Relaxed crystal structures

Mo3CrSi8 (P4/mmm), relaxed in r2SCAN:
{"group": "P4/mmm", "cell": {"a": 4.485, "c": 7.741}, "sites": [["Cr", "1a", 0, 0, 0], ["Mo", "1c", 0.5, 0.5, 0], ["Mo", "2e", 0, 0.5, 0.5], ["Si", "2g", 0, 0, 0.3298], ["Si", "2h", 0.5, 0.5, 0.3342], ["Si", "4i", 0, 0.5, 0.1612]]}

NaCa3Si8 (R-3m), relaxed in r2SCAN:
{"group": "R-3m", "cell": {"a": 7.666, "c": 15.831}, "sites": [["Na", "3a", 0, 0, 0], ["Ca", "9e", 0.5, 0, 0], ["Si", "6c", 0, 0, 0.1946], ["Si", "18h", 0.4994, 0.5006, 0.1962]]}

Ca3Si8H (R-3m), relaxed in r2SCAN:
{"group": "R-3m", "cell": {"a": 3.85, "c": 114.531}, "sites": [["Si", "6c", 0, 0, 0.0103], ["Si", "6c", 0, 0, 0.3504], ["Si", "6c", 0, 0, 0.3709], ["Si", "6c", 0, 0, 0.712], ["Ca", "6c", 0, 0, 0.3977], ["Si", "6c", 0, 0, 0.0822], ["Si", "6c", 0, 0, 0.756], ["Ca", "6c", 0, 0, 0.4405], ["Si", "6c", 0, 0, 0.1259], ["Si", "6c", 0, 0, 0.4676], ["Ca", "6c", 0, 0, 0.1531], ["H", "6c", 0, 0, 0.8264]]}

LiSi8As3 (P21/m), relaxed in r2SCAN:
{"group": "P2_1/m", "cell": {"a": 9.418, "b": 3.749, "c": 15.256, "beta": 103.46}, "sites": [["Si", "2e", 0.0567, 0.25, 0.0388], ["Si", "2e", 0.305, 0.25, 0.0359], ["Si", "2e", 0.4207, 0.75, 0.1109], ["Si", "2e", 0.6715, 0.75, 0.114], ["Si", "2e", 0.7797, 0.25, 0.1938], ["Si", "2e", 0.029, 0.25, 0.1889], ["Si", "2e", 0.3921, 0.75, 0.2584], ["Si", "2e", 0.7399, 0.25, 0.341], ["As", "2e", 0.1458, 0.75, 0.2737], ["As", "2e", 0.4897, 0.25, 0.3501], ["As", "2e", 0.8509, 0.75, 0.4224], ["Li", "2e", 0.1335, 0.75, 0.4451]]}

KSi8As3 (P21/m), relaxed in r2SCAN:
{"group": "P2_1/m", "cell": {"a": 9.369, "b": 3.769, "c": 16.516, "beta": 103.13}, "sites": [["Si", "2e", 0.0557, 0.25, 0.0356], ["Si", "2e", 0.305, 0.25, 0.0333], ["Si", "2e", 0.4197, 0.75, 0.1022], ["Si", "2e", 0.671, 0.75, 0.1053], ["Si", "2e", 0.7774, 0.25, 0.1789], ["Si", "2e", 0.0269, 0.25, 0.1735], ["Si", "2e", 0.3863, 0.75, 0.2378], ["Si", "2e", 0.7443, 0.25, 0.3165], ["As", "2e", 0.1396, 0.75, 0.2523], ["As", "2e", 0.4879, 0.25, 0.3213], ["As", "2e", 0.8504, 0.75, 0.392], ["K", "2e", 0.2274, 0.75, 0.4574]]}

NaSi10As4 (C2/m), relaxed in r2SCAN:
{"group": "C2/m", "cell": {"a": 12.674, "b": 3.738, "c": 15.194, "beta": 109.41}, "sites": [["Si", "4i", 0.4677, 0, 0.6977], ["Si", "4i", 0.2407, 0, 0.8114], ["Si", "4i", 0.0156, 0, 0.9281], ["Si", "4i", 0.791, 0, 0.044], ["Si", "4i", 0.565, 0, 0.1592], ["As", "4i", 0.3353, 0, 0.2873], ["As", "4i", 0.1158, 0, 0.3942], ["Na", "2d", 0.5, 0, 0.5]]}

NaSi5As2 (C2/m), relaxed in r2SCAN:
{"group": "C2/m", "cell": {"a": 12.831, "b": 3.742, "c": 15.984, "beta": 111.76}, "sites": [["Si", "4i", 0.4563, 0, 0.7067], ["Si", "4i", 0.236, 0, 0.8222], ["Si", "4i", 0.0127, 0, 0.9305], ["Si", "4i", 0.7936, 0, 0.0418], ["Si", "4i", 0.5718, 0, 0.1556], ["As", "4i", 0.3498, 0, 0.2714], ["As", "4i", 0.1158, 0, 0.3859], ["Na", "4i", 0.8275, 0, 0.4182]]}

KSi8As3 (C2/m), relaxed in r2SCAN:
{"group": "C2/m", "cell": {"a": 32.957, "b": 3.759, "c": 9.39, "beta": 103.02}, "sites": [["Si", "4i", 0.2679, 0.5, 0.056], ["Si", "4i", 0.2664, 0.5, 0.3046], ["Si", "4i", 0.3009, 0, 0.4193], ["Si", "4i", 0.303, 0, 0.6708], ["Si", "4i", 0.34, 0.5, 0.7769], ["Si", "4i", 0.3371, 0.5, 0.0261], ["Si", "4i", 0.3688, 0, 0.387], ["Si", "4i", 0.4088, 0.5, 0.7409], ["As", "4i", 0.3766, 0, 0.141], ["As", "4i", 0.4109, 0.5, 0.486], ["As", "4i", 0.447, 0, 0.8455], ["K", "4i", 0.4679, 0.5, 0.1743]]}

SrSi8As3 (C2/m), relaxed in r2SCAN:
{"group": "C2/m", "cell": {"a": 31.416, "b": 3.79, "c": 9.419, "beta": 102.7}, "sites": [["Si", "4i", 0.2679, 0.5, 0.0555], ["Si", "4i", 0.2669, 0.5, 0.3029], ["Si", "4i", 0.3027, 0, 0.4158], ["Si", "4i", 0.3053, 0, 0.6657], ["Si", "4i", 0.3433, 0.5, 0.7689], ["Si", "4i", 0.3391, 0.5, 0.0152], ["Si", "4i", 0.3738, 0, 0.3804], ["Si", "4i", 0.415, 0.5, 0.7245], ["As", "4i", 0.3794, 0, 0.1333], ["As", "4i", 0.4188, 0.5, 0.4678], ["As", "4i", 0.4555, 0, 0.8408], ["Sr", "4i", 0.4617, 0.5, 0.1451]]}
